Relaxed structures: Ti8CoZn3

Shear strain was applied to Ti8CoZn3 between [110] and [001]. The strain is the decrease of the right angle between them, in hundredths of a radian. Only the atoms relaxed in the strained cells.

Ti8CoZn3 (P4/mmm), spin-polarized, relaxed in r2SCAN (VASP):
{"group": "P4/mmm", "cell": {"a": 3.0, "c": 20.903}, "sites": [["Co", "1a", 0, 0, 0], ["Ti", "2g", 0, 0, 0.16], ["Ti", "2g", 0, 0, 0.328], ["Ti", "2h", 0.5, 0.5, 0.0717], ["Ti", "2h", 0.5, 0.5, 0.4164], ["Zn", "1b", 0, 0, 0.5], ["Zn", "2h", 0.5, 0.5, 0.2439]]}

Ti8CoZn3 (P4/mmm), spin-polarized, relaxed in PBEsol (VASP):
{"group": "P4/mmm", "cell": {"a": 2.946, "c": 20.97}, "sites": [["Co", "1a", 0, 0, 0], ["Ti", "2g", 0, 0, 0.1576], ["Ti", "2g", 0, 0, 0.3269], ["Ti", "2h", 0.5, 0.5, 0.0704], ["Ti", "2h", 0.5, 0.5, 0.4157], ["Zn", "1b", 0, 0, 0.5], ["Zn", "2h", 0.5, 0.5, 0.2422]]}

Ti8CoZn3 (P4/mmm), +1.5% shear strain between [110] and [001], spin-polarized, relaxed in r2SCAN (VASP):
{"group": "C2/m", "cell": {"a": 4.242, "b": 4.242, "c": 20.904, "beta": 90.86}, "sites": [["Co", "2a", 0, 0, 0], ["Ti", "4i", 0.0003, 0.5, 0.5836], ["Ti", "4i", 0.0022, 0, 0.672], ["Ti", "4i", 0.0023, 0, 0.84], ["Ti", "4i", 0.0041, 0.5, 0.9283], ["Zn", "2c", 0, 0, 0.5], ["Zn", "4i", 0.0021, 0.5, 0.756]]}

Ti8CoZn3 (P4/mmm), +1.5% shear strain between [110] and [001], spin-polarized, relaxed in PBEsol (VASP):
{"group": "C2/m", "cell": {"a": 4.167, "b": 4.167, "c": 20.971, "beta": 90.86}, "sites": [["Co", "2a", 0, 0, 0], ["Ti", "4i", 0.0008, 0.5, 0.5843], ["Ti", "4i", 0.0023, 0, 0.6731], ["Ti", "4i", 0.0034, 0, 0.8424], ["Ti", "4i", 0.0059, 0.5, 0.9296], ["Zn", "2c", 0, 0, 0.5], ["Zn", "4i", 0.0026, 0.5, 0.7578]]}

Ti8CoZn3 (P4/mmm), +3% shear strain between [110] and [001], spin-polarized, relaxed in r2SCAN (VASP):
{"group": "C2/m", "cell": {"a": 4.243, "b": 4.242, "c": 20.906, "beta": 91.72}, "sites": [["Co", "2a", 0, 0, 0], ["Ti", "4i", 0.0009, 0.5, 0.5836], ["Ti", "4i", 0.0049, 0, 0.6719], ["Ti", "4i", 0.0053, 0, 0.84], ["Ti", "4i", 0.0087, 0.5, 0.9283], ["Zn", "2c", 0, 0, 0.5], ["Zn", "4i", 0.0052, 0.5, 0.756]]}

Ti8CoZn3 (P4/mmm), +3% shear strain between [110] and [001], spin-polarized, relaxed in PBEsol (VASP):
{"group": "C2/m", "cell": {"a": 4.167, "b": 4.167, "c": 20.972, "beta": 91.72}, "sites": [["Co", "2a", 0, 0, 0], ["Ti", "4i", 0.0015, 0.5, 0.5844], ["Ti", "4i", 0.0045, 0, 0.6731], ["Ti", "4i", 0.0061, 0, 0.8424], ["Ti", "4i", 0.0107, 0.5, 0.9296], ["Zn", "2c", 0, 0, 0.5], ["Zn", "4i", 0.005, 0.5, 0.7579]]}

Ti8CoZn3 (P4/mmm), +4.5% shear strain between [110] and [001], spin-polarized, relaxed in r2SCAN (VASP):
{"group": "C2/m", "cell": {"a": 4.243, "b": 4.242, "c": 20.909, "beta": 92.58}, "sites": [["Co", "2a", 0, 0, 0], ["Ti", "4i", 0.0013, 0.5, 0.5836], ["Ti", "4i", 0.0072, 0, 0.672], ["Ti", "4i", 0.0077, 0, 0.84], ["Ti", "4i", 0.0128, 0.5, 0.9283], ["Zn", "2c", 0, 0, 0.5], ["Zn", "4i", 0.0075, 0.5, 0.7561]]}

Ti8CoZn3 (P4/mmm), +4.5% shear strain between [110] and [001], spin-polarized, relaxed in PBEsol (VASP):
{"group": "C2/m", "cell": {"a": 4.168, "b": 4.167, "c": 20.975, "beta": 92.58}, "sites": [["Co", "2a", 0, 0, 0], ["Ti", "4i", 0.0021, 0.5, 0.5844], ["Ti", "4i", 0.0063, 0, 0.6731], ["Ti", "4i", 0.0081, 0, 0.8424], ["Ti", "4i", 0.0146, 0.5, 0.9297], ["Zn", "2c", 0, 0, 0.5], ["Zn", "4i", 0.0069, 0.5, 0.7579]]}
